Relaxed structures from a DFT study of an adlayer of NO on Al/Rh-terminated RhAl(110)

They can include metastable forms and reference structures, such as a clean host or a free molecule. Learned potentials proposed many of the starting structures, and made any amorphous part.

A slab (Al32N8O8Rh32), relaxed in rev-vdW-DF2 with the first 32 atoms held:
80
Lattice="10.3569 0 0 -3.4523 9.7646 0 0 0 22.5" pbc="T T F"
Rh 0.863 1.221 6
Al 3.452 1.221 6
Rh 6.042 1.221 6
Al 8.631 1.221 6
Al 0 3.662 6
Rh 2.589 3.662 6
Al 5.178 3.662 6
Rh 7.768 3.662 6
Rh -0.863 6.103 6
Al 1.726 6.103 6
Rh 4.315 6.103 6
Al 6.905 6.103 6
Al -1.726 8.544 6
Rh 0.863 8.544 6
Al 3.452 8.544 6
Rh 6.042 8.544 6
Al 0 0 8.114
Rh 2.589 0 8.114
Al 5.178 0 8.114
Rh 7.768 0 8.114
Rh -0.863 2.441 8.114
Al 1.726 2.441 8.114
Rh 4.315 2.441 8.114
Al 6.905 2.441 8.114
Al -1.726 4.882 8.114
Rh 0.863 4.882 8.114
Al 3.452 4.882 8.114
Rh 6.042 4.882 8.114
Rh -2.589 7.324 8.114
Al 0 7.324 8.114
Rh 2.589 7.324 8.114
Al 5.179 7.324 8.114
Rh 0.858 1.223 10.207
Al 3.444 1.209 10.221
Rh 6.043 1.216 10.244
Al 8.636 1.228 10.216
Rh 2.596 3.657 10.229
Al 5.19 3.682 10.229
Rh 7.771 3.658 10.207
Rh -0.87 6.108 10.229
Al 1.742 6.125 10.241
Rh 4.32 6.103 10.198
Al 6.897 6.092 10.221
Rh 0.862 8.549 10.199
Al 3.435 8.52 10.232
Rh 6.036 8.544 10.244
Al -1.711 8.561 10.229
Al -0.015 3.641 10.253
Rh 2.584 0.083 12.263
Rh 9.432 2.353 12.284
Al 1.697 2.534 12.336
Al 6.858 2.458 12.315
Al 3.496 4.827 12.315
Al -1.629 4.886 12.336
Rh 6.122 4.905 12.263
Al -0.067 7.347 12.316
Rh 2.568 7.293 12.3
Al 5.129 7.332 12.316
Al -3.421 9.727 12.316
Al 1.75 9.721 12.317
Rh 4.369 2.474 12.415
Rh 0.838 4.847 12.376
Rh -2.575 7.386 12.414
Rh 4.285 9.723 12.42
N 1.623 1.243 13.694
N 7.535 4.386 13.694
N 3.546 6.07 13.721
N 1.089 7.807 13.721
O 0.153 1.042 13.767
O 7.835 2.933 13.767
O 4.999 6.306 13.803
O 0.828 9.255 13.804
N 4.375 2.463 14.257
N 0.948 5.004 14.255
N -2.589 7.387 14.256
N 4.221 9.632 14.253
O 0.661 4.597 15.3
O 4.005 9.327 15.344
O 4.58 2.745 15.356
O -2.39 7.677 15.355

A slab (Al32N8O8Rh32), relaxed in rev-vdW-DF2 with the first 32 atoms held:
80
Lattice="10.3569 0 0 -3.4523 9.7646 0 0 0 22.5" pbc="T T F"
Rh 0.863 1.221 6
Al 3.452 1.221 6
Rh 6.042 1.221 6
Al 8.631 1.221 6
Al 0 3.662 6
Rh 2.589 3.662 6
Al 5.178 3.662 6
Rh 7.768 3.662 6
Rh -0.863 6.103 6
Al 1.726 6.103 6
Rh 4.315 6.103 6
Al 6.905 6.103 6
Al -1.726 8.544 6
Rh 0.863 8.544 6
Al 3.452 8.544 6
Rh 6.042 8.544 6
Al 0 0 8.114
Rh 2.589 0 8.114
Al 5.178 0 8.114
Rh 7.768 0 8.114
Rh -0.863 2.441 8.114
Al 1.726 2.441 8.114
Rh 4.315 2.441 8.114
Al 6.905 2.441 8.114
Al -1.726 4.882 8.114
Rh 0.863 4.882 8.114
Al 3.452 4.882 8.114
Rh 6.042 4.882 8.114
Rh -2.589 7.324 8.114
Al 0 7.324 8.114
Rh 2.589 7.324 8.114
Al 5.179 7.324 8.114
Rh 0.854 1.225 10.203
Al 3.436 1.2 10.239
Rh 6.05 1.216 10.231
Al 8.635 1.227 10.213
Al -0.018 3.641 10.248
Rh 2.584 3.667 10.23
Al 5.185 3.681 10.234
Rh 7.768 3.661 10.206
Rh -0.863 6.109 10.241
Al 1.734 6.115 10.223
Rh 4.316 6.106 10.205
Al 6.896 6.091 10.222
Rh 0.863 8.541 10.198
Al 3.436 8.528 10.229
Rh 6.042 8.543 10.245
Al -1.711 8.569 10.23
Rh 2.611 0.036 12.297
Rh 9.429 2.349 12.273
Al 1.706 2.506 12.316
Al 6.846 2.459 12.322
Al 3.503 4.802 12.338
Al -1.644 4.886 12.325
Rh 6.12 4.902 12.271
Rh 2.595 7.249 12.261
Al 5.152 7.337 12.316
Al -0.026 7.373 12.318
Al -3.395 9.731 12.319
Al 1.791 9.747 12.314
Rh 4.362 2.478 12.375
Rh 0.825 4.843 12.416
Rh -2.562 7.373 12.409
Rh 4.3 9.711 12.425
N 1.634 1.265 13.72
N 7.543 4.377 13.699
N 3.555 6.096 13.699
N 0.642 9.28 13.722
O 0.166 1.051 13.77
O 7.849 2.922 13.76
O 5.015 6.314 13.8
O 0.907 7.831 13.801
N 4.276 2.326 14.253
N 0.837 4.864 14.26
N -2.551 7.379 14.251
N 4.259 9.627 14.258
O 4.556 2.734 15.299
O -2.349 7.68 15.346
O 0.628 4.586 15.36
O 4.057 9.328 15.353

A slab (Al32N9O9Rh32), relaxed in rev-vdW-DF2 with the first 32 atoms held:
82
Lattice="10.3569 0 0 -3.4523 9.7646 0 0 0 22.5" pbc="T T F"
Rh 0.863 1.221 6
Al 3.452 1.221 6
Rh 6.042 1.221 6
Al 8.631 1.221 6
Al 0 3.662 6
Rh 2.589 3.662 6
Al 5.178 3.662 6
Rh 7.768 3.662 6
Rh -0.863 6.103 6
Al 1.726 6.103 6
Rh 4.315 6.103 6
Al 6.905 6.103 6
Al -1.726 8.544 6
Rh 0.863 8.544 6
Al 3.452 8.544 6
Rh 6.042 8.544 6
Al 0 0 8.114
Rh 2.589 0 8.114
Al 5.178 0 8.114
Rh 7.768 0 8.114
Rh -0.863 2.441 8.114
Al 1.726 2.441 8.114
Rh 4.315 2.441 8.114
Al 6.905 2.441 8.114
Al -1.726 4.882 8.114
Rh 0.863 4.882 8.114
Al 3.452 4.882 8.114
Rh 6.042 4.882 8.114
Rh -2.589 7.324 8.114
Al 0 7.324 8.114
Rh 2.589 7.324 8.114
Al 5.179 7.324 8.114
Rh 0.819 1.243 10.218
Al 3.458 1.224 10.226
Rh 6.056 1.225 10.248
Al 8.623 1.217 10.241
Rh 7.792 3.638 10.228
Al -0.002 3.655 10.205
Rh 2.577 3.65 10.236
Al 5.183 3.668 10.236
Rh -0.868 6.082 10.228
Al 1.737 6.112 10.237
Rh 4.315 6.107 10.191
Al 6.903 6.11 10.236
Al -1.717 8.546 10.239
Rh 0.882 8.537 10.193
Al 3.448 8.53 10.226
Rh 6.044 8.566 10.244
Rh 2.557 0.082 12.207
Al 0.018 0.046 12.344
Al 5.177 0.004 12.304
Al 1.652 2.414 12.349
Al 6.923 2.485 12.331
Al 8.628 4.816 12.323
Al 3.449 4.853 12.29
Rh 6.061 4.916 12.267
Al -0.08 7.301 12.303
Rh 2.537 7.341 12.257
Al 5.157 7.394 12.296
Rh 7.778 0.04 12.434
Rh 4.298 2.479 12.449
Rh 0.808 4.784 12.357
Rh -2.561 7.314 12.449
Rh 9.444 2.396 12.514
N 5.086 6.079 13.651
N 1.1 7.826 13.664
O 3.638 5.888 13.761
O 0.789 9.259 13.773
N 5.762 2.422 13.856
N 2.804 2.479 13.877
N -2.069 5.899 13.863
N 7.231 8.676 13.857
N 0.976 5.024 14.198
N 4.157 9.57 14.258
N 9.43 2.374 14.36
O 2.944 2.404 15.067
O 5.641 2.436 15.053
O 8.183 6 15.056
O 7.274 8.553 15.055
O 0.859 4.777 15.322
O 4.272 9.665 15.405
O 9.317 2.144 15.492

A slab (Al32N9O9Rh32), relaxed in rev-vdW-DF2 with the first 32 atoms held:
82
Lattice="10.3569 0 0 -3.4523 9.7646 0 0 0 22.5" pbc="T T F"
Rh 0.863 1.221 6
Al 3.452 1.221 6
Rh 6.042 1.221 6
Al 8.631 1.221 6
Al 0 3.662 6
Rh 2.589 3.662 6
Al 5.178 3.662 6
Rh 7.768 3.662 6
Rh -0.863 6.103 6
Al 1.726 6.103 6
Rh 4.315 6.103 6
Al 6.905 6.103 6
Al -1.726 8.544 6
Rh 0.863 8.544 6
Al 3.452 8.544 6
Rh 6.042 8.544 6
Al 0 0 8.114
Rh 2.589 0 8.114
Al 5.178 0 8.114
Rh 7.768 0 8.114
Rh -0.863 2.441 8.114
Al 1.726 2.441 8.114
Rh 4.315 2.441 8.114
Al 6.905 2.441 8.114
Al -1.726 4.882 8.114
Rh 0.863 4.882 8.114
Al 3.452 4.882 8.114
Rh 6.042 4.882 8.114
Rh -2.589 7.324 8.114
Al 0 7.324 8.114
Rh 2.589 7.324 8.114
Al 5.179 7.324 8.114
Rh 0.83 1.237 10.197
Al 3.454 1.223 10.225
Rh 2.584 3.648 10.228
Rh 7.783 3.648 10.211
Al -0.004 3.652 10.225
Al 5.186 3.666 10.238
Rh -0.874 6.088 10.22
Al 1.739 6.115 10.223
Rh 4.316 6.105 10.195
Al 6.904 6.106 10.236
Rh 0.878 8.537 10.195
Al 3.447 8.527 10.232
Al -1.72 8.551 10.243
Rh 6.064 1.222 10.255
Al 8.625 1.219 10.255
Rh 6.04 8.572 10.254
Rh 2.554 0.088 12.214
Al 6.948 2.48 12.348
Rh 0.838 4.829 12.311
Al 3.443 4.843 12.304
Al 8.662 4.787 12.331
Rh 6.059 4.913 12.272
Al -0.086 7.294 12.316
Rh 2.527 7.322 12.267
Al 5.157 7.381 12.296
Al 1.713 9.763 12.303
Al 0.008 0.068 12.366
Al 1.615 2.435 12.357
Rh 4.297 2.47 12.437
Rh -2.568 7.31 12.439
Rh 9.434 2.379 12.452
Rh 4.28 9.746 12.478
N 5.083 6.071 13.657
N 1.091 7.822 13.682
O 3.643 5.883 13.775
N 8.258 5.884 13.85
O 0.796 9.252 13.784
N 5.75 2.406 13.85
N 2.8 2.45 13.864
N 7.211 8.653 13.854
N 0.937 4.998 14.209
N 4.041 9.412 14.258
N -0.855 2.522 14.426
O 5.627 2.393 15.046
O 8.15 5.985 15.041
O 7.223 8.515 15.049
O 2.944 2.362 15.053
O 0.602 4.515 15.211
O 9.034 1.913 15.309
O 3.883 9.157 15.369

A slab (Al32N9O9Rh32), relaxed in rev-vdW-DF2 with the first 32 atoms held:
82
Lattice="10.3569 0 0 -3.4523 9.7646 0 0 0 22.5" pbc="T T F"
Rh 0.863 1.221 6
Al 3.452 1.221 6
Rh 6.042 1.221 6
Al 8.631 1.221 6
Al 0 3.662 6
Rh 2.589 3.662 6
Al 5.178 3.662 6
Rh 7.768 3.662 6
Rh -0.863 6.103 6
Al 1.726 6.103 6
Rh 4.315 6.103 6
Al 6.905 6.103 6
Al -1.726 8.544 6
Rh 0.863 8.544 6
Al 3.452 8.544 6
Rh 6.042 8.544 6
Al 0 0 8.114
Rh 2.589 0 8.114
Al 5.178 0 8.114
Rh 7.768 0 8.114
Rh -0.863 2.441 8.114
Al 1.726 2.441 8.114
Rh 4.315 2.441 8.114
Al 6.905 2.441 8.114
Al -1.726 4.882 8.114
Rh 0.863 4.882 8.114
Al 3.452 4.882 8.114
Rh 6.042 4.882 8.114
Rh -2.589 7.324 8.114
Al 0 7.324 8.114
Rh 2.589 7.324 8.114
Al 5.179 7.324 8.114
Al 3.453 1.218 10.241
Rh 6.061 1.23 10.245
Al 8.628 1.217 10.215
Rh 0.824 1.255 10.217
Rh 2.575 3.648 10.249
Rh 7.79 3.638 10.227
Al -0.003 3.661 10.232
Al 5.175 3.659 10.238
Rh -0.861 6.086 10.233
Al 1.734 6.101 10.224
Rh 4.309 6.1 10.194
Al 6.9 6.101 10.231
Al -1.716 8.539 10.22
Rh 0.886 8.541 10.194
Al 3.445 8.529 10.235
Rh 6.048 8.564 10.232
Rh 2.511 0.017 12.203
Rh 2.529 7.332 12.248
Al 0.012 0.062 12.339
Al 5.165 0.07 12.305
Al 6.943 2.477 12.329
Al 8.617 4.83 12.322
Al 3.437 4.867 12.295
Rh 6.038 4.886 12.264
Al -0.012 7.319 12.315
Al 5.197 7.381 12.296
Rh 7.837 0.029 12.406
Al 1.673 2.412 12.355
Rh 0.794 4.83 12.4
Rh -2.579 7.304 12.406
Rh 4.305 2.447 12.493
Rh -0.867 2.461 12.505
N 5.074 6.061 13.646
N 1.606 8.533 13.659
N -2.091 5.922 13.848
O 3.638 5.887 13.781
O 0.162 8.361 13.794
N 7.242 8.694 13.839
N 5.801 2.395 13.873
N 2.825 2.486 13.894
N 0.935 5.087 14.235
N 4.256 9.521 14.233
N 9.461 2.504 14.352
O 8.163 6.046 15.039
O -3.029 8.573 15.033
O 2.949 2.44 15.091
O 5.704 2.416 15.073
O 0.738 4.944 15.367
O 4.484 9.498 15.365
O -0.831 2.745 15.485

A slab (Al32N9O9Rh32), relaxed in rev-vdW-DF2 with the first 32 atoms held:
82
Lattice="10.3569 0 0 -3.4523 9.7646 0 0 0 22.5" pbc="T T F"
Rh 0.863 1.221 6
Al 3.452 1.221 6
Rh 6.042 1.221 6
Al 8.631 1.221 6
Al 0 3.662 6
Rh 2.589 3.662 6
Al 5.178 3.662 6
Rh 7.768 3.662 6
Rh -0.863 6.103 6
Al 1.726 6.103 6
Rh 4.315 6.103 6
Al 6.905 6.103 6
Al -1.726 8.544 6
Rh 0.863 8.544 6
Al 3.452 8.544 6
Rh 6.042 8.544 6
Al 0 0 8.114
Rh 2.589 0 8.114
Al 5.178 0 8.114
Rh 7.768 0 8.114
Rh -0.863 2.441 8.114
Al 1.726 2.441 8.114
Rh 4.315 2.441 8.114
Al 6.905 2.441 8.114
Al -1.726 4.882 8.114
Rh 0.863 4.882 8.114
Al 3.452 4.882 8.114
Rh 6.042 4.882 8.114
Rh -2.589 7.324 8.114
Al 0 7.324 8.114
Rh 2.589 7.324 8.114
Al 5.179 7.324 8.114
Rh 0.819 1.243 10.218
Al 3.458 1.224 10.226
Rh 6.056 1.225 10.248
Al 8.623 1.218 10.242
Rh 7.792 3.638 10.228
Al -0.003 3.655 10.205
Rh 2.577 3.65 10.236
Al 5.182 3.668 10.236
Rh -0.868 6.082 10.227
Al 1.737 6.112 10.237
Rh 4.315 6.107 10.192
Al 6.903 6.11 10.236
Al -1.717 8.546 10.239
Rh 0.882 8.537 10.193
Al 3.448 8.53 10.226
Rh 6.044 8.566 10.244
Rh 2.557 0.082 12.207
Al 0.017 0.048 12.344
Al 5.177 0.003 12.304
Al 1.65 2.414 12.348
Al 6.922 2.485 12.332
Al 8.628 4.817 12.323
Al 3.449 4.853 12.291
Rh 6.061 4.915 12.267
Al -0.079 7.301 12.303
Rh 2.538 7.342 12.257
Al 5.157 7.395 12.296
Rh 7.777 0.04 12.434
Rh 4.296 2.478 12.449
Rh 0.808 4.784 12.358
Rh -2.561 7.316 12.449
Rh 9.442 2.397 12.515
N 5.086 6.079 13.65
N 1.099 7.826 13.664
O 3.638 5.887 13.762
O 0.788 9.259 13.772
N 5.759 2.418 13.855
N 2.8 2.475 13.877
N -2.068 5.902 13.862
N 7.236 8.681 13.857
N 0.976 5.023 14.199
N 4.165 9.565 14.258
N 9.44 2.369 14.362
O 2.941 2.398 15.068
O 5.638 2.427 15.053
O 8.186 6.003 15.056
O 7.284 8.559 15.055
O 0.861 4.775 15.322
O 4.295 9.649 15.405
O 9.359 2.112 15.491

A slab (Al32N10O10Rh32), relaxed in rev-vdW-DF2 with the first 32 atoms held:
84
Lattice="10.3569 0 0 -3.4523 9.7646 0 0 0 22.5" pbc="T T F"
Rh 0.863 1.221 6
Al 3.452 1.221 6
Rh 6.042 1.221 6
Al 8.631 1.221 6
Al 0 3.662 6
Rh 2.589 3.662 6
Al 5.178 3.662 6
Rh 7.768 3.662 6
Rh -0.863 6.103 6
Al 1.726 6.103 6
Rh 4.315 6.103 6
Al 6.905 6.103 6
Al -1.726 8.544 6
Rh 0.863 8.544 6
Al 3.452 8.544 6
Rh 6.042 8.544 6
Al 0 0 8.114
Rh 2.589 0 8.114
Al 5.178 0 8.114
Rh 7.768 0 8.114
Rh -0.863 2.441 8.114
Al 1.726 2.441 8.114
Rh 4.315 2.441 8.114
Al 6.905 2.441 8.114
Al -1.726 4.882 8.114
Rh 0.863 4.882 8.114
Al 3.452 4.882 8.114
Rh 6.042 4.882 8.114
Rh -2.589 7.324 8.114
Al 0 7.324 8.114
Rh 2.589 7.324 8.114
Al 5.179 7.324 8.114
Rh 0.828 1.249 10.239
Al 3.452 1.218 10.208
Rh 6.074 1.217 10.249
Rh 7.809 3.625 10.216
Al 0.011 3.687 10.236
Rh -0.874 6.111 10.21
Al 1.741 6.087 10.201
Rh 4.327 6.086 10.23
Al 6.909 6.113 10.192
Al 3.431 8.529 10.227
Al -1.753 8.563 10.22
Rh 0.844 8.553 10.189
Rh 6.005 8.565 10.24
Al 8.62 1.225 10.274
Rh 2.627 3.635 10.251
Al 5.198 3.642 10.259
Rh 6.253 4.9 12.248
Al 10.256 0.059 12.299
Al 1.669 2.512 12.285
Rh 0.924 4.946 12.311
Rh -2.557 7.296 12.342
Rh 2.538 7.27 12.272
Al 5.087 7.334 12.301
Al -0.039 7.359 12.303
Al 1.723 9.673 12.309
Rh -0.836 9.755 12.308
Rh 4.36 2.308 12.435
Al 6.988 2.462 12.411
Al -1.623 4.895 12.37
Rh 7.76 0.004 12.47
Rh 9.493 2.433 12.498
Al 3.64 4.785 12.466
N 6.255 6.547 13.626
N -2.459 9.082 13.638
N 2.721 1.806 13.701
N -0.42 5.99 13.711
N 3.743 6.384 13.721
N 1.139 8.207 13.69
N 2.199 4.294 13.781
N 5.761 2.312 13.915
N 4.153 9.539 14.348
N -0.619 2.563 14.381
O 6.426 6.435 14.826
O -2.171 8.898 14.809
O 2.791 1.62 14.9
O -0.236 6.022 14.921
O 3.618 6.589 14.912
O 1.193 8.028 14.901
O 1.986 4.353 14.963
O 5.592 2.278 15.102
O 7.845 0.183 15.409
O 9.59 2.06 15.419

A slab (Al32N10O10Rh32), relaxed in rev-vdW-DF2 with the first 32 atoms held:
84
Lattice="10.3569 0 0 -3.4523 9.7646 0 0 0 22.5" pbc="T T F"
Rh 0.863 1.221 6
Al 3.452 1.221 6
Rh 6.042 1.221 6
Al 8.631 1.221 6
Al 0 3.662 6
Rh 2.589 3.662 6
Al 5.178 3.662 6
Rh 7.768 3.662 6
Rh -0.863 6.103 6
Al 1.726 6.103 6
Rh 4.315 6.103 6
Al 6.905 6.103 6
Al -1.726 8.544 6
Rh 0.863 8.544 6
Al 3.452 8.544 6
Rh 6.042 8.544 6
Al 0 0 8.114
Rh 2.589 0 8.114
Al 5.178 0 8.114
Rh 7.768 0 8.114
Rh -0.863 2.441 8.114
Al 1.726 2.441 8.114
Rh 4.315 2.441 8.114
Al 6.905 2.441 8.114
Al -1.726 4.882 8.114
Rh 0.863 4.882 8.114
Al 3.452 4.882 8.114
Rh 6.042 4.882 8.114
Rh -2.589 7.324 8.114
Al 0 7.324 8.114
Rh 2.589 7.324 8.114
Al 5.179 7.324 8.114
Rh 0.871 1.21 10.241
Al 3.472 1.215 10.239
Rh 6.077 1.209 10.239
Rh 2.63 3.643 10.209
Rh 7.792 3.639 10.204
Al 0.014 3.665 10.228
Al 5.198 3.677 10.217
Rh -0.907 6.121 10.222
Al 1.702 6.097 10.21
Rh 4.291 6.11 10.189
Al 6.884 6.114 10.217
Al 3.44 8.532 10.214
Rh 0.849 8.557 10.214
Rh 6.015 8.559 10.239
Al 8.654 1.228 10.275
Al -1.721 8.555 10.29
Rh 6.008 4.92 12.243
Rh 2.502 7.322 12.228
Al 5.223 0.002 12.31
Al 1.817 2.426 12.32
Rh 0.868 4.852 12.267
Al 8.553 4.876 12.283
Al 5.051 7.306 12.308
Rh 2.628 0.027 12.385
Al 10.341 0.04 12.398
Rh -0.798 2.399 12.424
Rh 4.404 2.384 12.374
Al 6.999 2.46 12.353
Al 3.426 4.888 12.369
Al -0.166 7.209 12.445
Rh 7.67 7.414 12.413
Rh 7.791 0.029 12.493
N 1.165 7.831 13.643
N 2.077 3.872 13.672
N 7.192 3.941 13.656
N -0.551 5.468 13.66
N 4.596 5.84 13.662
O 0.89 9.232 13.822
N 1.257 0.345 13.859
N 4.571 2.433 14.267
N -0.629 2.573 14.319
N 7.543 7.204 14.321
N 4.197 9.639 14.334
O 1.961 4.001 14.89
O 7.159 4.17 14.866
O -0.458 5.264 14.865
O 4.789 5.777 14.884
O 1.501 0.285 15.041
O 4.361 1.826 15.232
O 9.59 2.057 15.35
O -2.364 7.556 15.331
O 7.845 0.086 15.458

A slab (Al32N10O10Rh32), relaxed in rev-vdW-DF2 with the first 32 atoms held:
84
Lattice="10.3569 0 0 -3.4523 9.7646 0 0 0 22.5" pbc="T T F"
Rh 0.863 1.221 6
Al 3.452 1.221 6
Rh 6.042 1.221 6
Al 8.631 1.221 6
Al 0 3.662 6
Rh 2.589 3.662 6
Al 5.178 3.662 6
Rh 7.768 3.662 6
Rh -0.863 6.103 6
Al 1.726 6.103 6
Rh 4.315 6.103 6
Al 6.905 6.103 6
Al -1.726 8.544 6
Rh 0.863 8.544 6
Al 3.452 8.544 6
Rh 6.042 8.544 6
Al 0 0 8.114
Rh 2.589 0 8.114
Al 5.178 0 8.114
Rh 7.768 0 8.114
Rh -0.863 2.441 8.114
Al 1.726 2.441 8.114
Rh 4.315 2.441 8.114
Al 6.905 2.441 8.114
Al -1.726 4.882 8.114
Rh 0.863 4.882 8.114
Al 3.452 4.882 8.114
Rh 6.042 4.882 8.114
Rh -2.589 7.324 8.114
Al 0 7.324 8.114
Rh 2.589 7.324 8.114
Al 5.179 7.324 8.114
Rh 0.849 8.576 10.134
Rh 0.865 1.21 10.246
Rh 2.626 3.635 10.247
Rh 7.797 3.628 10.192
Al 0.021 3.663 10.235
Al 5.183 3.663 10.222
Rh -0.848 6.096 10.245
Al 1.704 6.092 10.205
Rh 4.291 6.122 10.236
Al 6.897 6.096 10.168
Al -1.725 8.517 10.202
Al 3.41 8.562 10.216
Rh 5.986 8.561 10.224
Al 3.483 1.22 10.254
Rh 6.073 1.231 10.277
Al 8.647 1.222 10.258
Rh 6.163 4.895 12.233
Rh 7.713 7.228 12.222
Rh 2.378 7.397 12.177
Rh -0.808 9.57 12.233
Al 1.734 2.392 12.303
Al 8.643 4.799 12.321
Rh 0.938 4.884 12.316
Al 5.033 7.358 12.318
Al 6.889 9.74 12.334
Rh 7.822 0.039 12.447
Al 7.053 2.486 12.36
Al 3.557 4.942 12.418
Al 5.244 0.137 12.5
Rh -0.786 2.409 12.451
Rh 4.375 2.504 12.453
Al -0.278 7.009 12.941
N 0.799 8.446 13.358
N 6.26 6.512 13.621
N 3.684 6.646 13.673
N 2.876 2.238 13.841
N -2.214 9.602 13.772
N 5.861 2.512 13.863
N 2.272 4.604 13.88
N -0.661 5.341 13.868
O 1.367 9.333 14.257
N 4.206 9.684 14.304
N -0.598 2.601 14.381
O 6.418 6.431 14.821
O 3.513 6.873 14.859
O -1.973 9.52 14.95
O 3.003 1.995 15.007
O -0.528 4.771 14.976
O 2.097 4.832 15.036
O 5.731 2.544 15.059
O 7.702 0.302 15.393
O -0.575 1.976 15.36

A slab (Al32N10O10Rh32), relaxed in rev-vdW-DF2 with the first 32 atoms held:
84
Lattice="10.3569 0 0 -3.4523 9.7646 0 0 0 22.5" pbc="T T F"
Rh 0.863 1.221 6
Al 3.452 1.221 6
Rh 6.042 1.221 6
Al 8.631 1.221 6
Al 0 3.662 6
Rh 2.589 3.662 6
Al 5.178 3.662 6
Rh 7.768 3.662 6
Rh -0.863 6.103 6
Al 1.726 6.103 6
Rh 4.315 6.103 6
Al 6.905 6.103 6
Al -1.726 8.544 6
Rh 0.863 8.544 6
Al 3.452 8.544 6
Rh 6.042 8.544 6
Al 0 0 8.114
Rh 2.589 0 8.114
Al 5.178 0 8.114
Rh 7.768 0 8.114
Rh -0.863 2.441 8.114
Al 1.726 2.441 8.114
Rh 4.315 2.441 8.114
Al 6.905 2.441 8.114
Al -1.726 4.882 8.114
Rh 0.863 4.882 8.114
Al 3.452 4.882 8.114
Rh 6.042 4.882 8.114
Rh -2.589 7.324 8.114
Al 0 7.324 8.114
Rh 2.589 7.324 8.114
Al 5.179 7.324 8.114
Rh 0.854 1.221 10.214
Al 3.453 1.204 10.225
Rh 6.054 1.221 10.236
Rh 2.622 3.639 10.209
Al -0.003 3.663 10.219
Al 5.188 3.679 10.24
Rh 7.743 3.659 10.215
Rh -0.88 6.126 10.245
Al 1.709 6.088 10.222
Rh 4.325 6.114 10.213
Rh 0.879 8.538 10.181
Al 3.438 8.542 10.206
Rh 6.008 8.567 10.235
Al 8.643 1.237 10.271
Al 6.888 6.119 10.251
Al -1.719 8.548 10.255
Rh 2.516 7.333 12.233
Rh -0.809 9.752 12.239
Al 5.212 0.032 12.266
Al 1.705 2.399 12.334
Al 6.941 2.432 12.344
Rh 0.916 4.834 12.296
Al 3.49 4.914 12.29
Al 8.545 4.899 12.267
Al 5.036 7.38 12.331
Al -0.014 0.088 12.354
Rh 4.338 2.519 12.376
Rh 9.463 2.508 12.399
Rh 7.613 7.376 12.407
Rh 7.786 0.06 12.487
Rh 6.013 4.912 12.453
Al -0.196 7.156 12.574
N 1.336 0.85 13.618
N 1.187 7.889 13.623
N -0.595 5.48 13.657
N 2.338 4.8 13.815
N 5.115 6.172 13.84
O 0.885 9.293 13.77
N 6.78 3.635 13.855
N 4.147 2.33 14.266
N -0.737 2.765 14.336
N -2.567 7.57 14.314
N 4.15 9.708 14.328
O 1.596 0.594 14.817
O -0.518 5.08 14.842
O 2.154 4.851 14.997
O 5.138 6.046 15.04
O 6.715 3.754 15.053
O 9.564 2.151 15.319
O 4.348 2.82 15.299
O 7.644 6.977 15.302
O 7.737 0.206 15.45

A slab (Al32N12O12Rh32), relaxed in rev-vdW-DF2 with the first 32 atoms held:
88
Lattice="10.3569 0 0 -3.4523 9.7646 0 0 0 22.5" pbc="T T F"
Rh 0.863 1.221 6
Al 3.452 1.221 6
Rh 6.042 1.221 6
Al 8.631 1.221 6
Al 0 3.662 6
Rh 2.589 3.662 6
Al 5.178 3.662 6
Rh 7.768 3.662 6
Rh -0.863 6.103 6
Al 1.726 6.103 6
Rh 4.315 6.103 6
Al 6.905 6.103 6
Al -1.726 8.544 6
Rh 0.863 8.544 6
Al 3.452 8.544 6
Rh 6.042 8.544 6
Al 0 0 8.114
Rh 2.589 0 8.114
Al 5.178 0 8.114
Rh 7.768 0 8.114
Rh -0.863 2.441 8.114
Al 1.726 2.441 8.114
Rh 4.315 2.441 8.114
Al 6.905 2.441 8.114
Al -1.726 4.882 8.114
Rh 0.863 4.882 8.114
Al 3.452 4.882 8.114
Rh 6.042 4.882 8.114
Rh -2.589 7.324 8.114
Al 0 7.324 8.114
Rh 2.589 7.324 8.114
Al 5.179 7.324 8.114
Rh 0.884 1.237 10.231
Al 3.452 1.22 10.197
Rh 6.021 1.204 10.231
Al 8.631 1.221 10.246
Al 0 3.662 10.246
Rh 2.607 3.671 10.231
Al 5.178 3.662 10.217
Rh 7.75 3.653 10.231
Rh -0.884 6.086 10.231
Al 1.726 6.103 10.246
Rh 4.336 6.12 10.231
Al 6.904 6.103 10.196
Al -1.726 8.544 10.217
Rh 0.846 8.534 10.231
Al 3.452 8.544 10.246
Rh 6.059 8.553 10.231
Al 5.109 0.009 12.269
Al 1.795 2.432 12.27
Al 6.852 2.443 12.287
Al 3.503 4.88 12.287
Al 8.561 4.892 12.269
Al -0.051 7.326 12.287
Al 5.248 7.315 12.269
Al -3.401 9.763 12.287
Rh 7.769 0.009 12.422
Rh 9.492 2.433 12.422
Rh 4.345 2.484 12.403
Rh 6.01 4.838 12.401
Rh 0.864 4.891 12.423
Rh 2.588 7.316 12.423
Rh -2.558 7.368 12.401
Rh -0.893 9.721 12.403
N 6.211 0.02 13.829
N 0.693 2.422 13.829
N 7.96 2.482 13.849
N -0.695 4.902 13.829
N 4.147 7.305 13.829
N 1.054 7.362 13.85
N 5.848 9.725 13.85
N 2.397 4.845 13.85
N 2.62 0.034 14.272
N 4.273 2.412 14.273
N 6.07 4.921 14.27
N 7.73 7.291 14.27
O 9.177 0.067 15.04
O 8.083 2.376 15.039
O 0.595 2.54 15.022
O -0.596 4.785 15.022
O 2.274 4.951 15.04
O 1.177 7.256 15.04
O 4.05 7.424 15.021
O 2.858 9.668 15.022
O 4.433 2.666 15.397
O 5.884 4.686 15.394
O -2.461 7.536 15.395
O -1.01 9.559 15.396
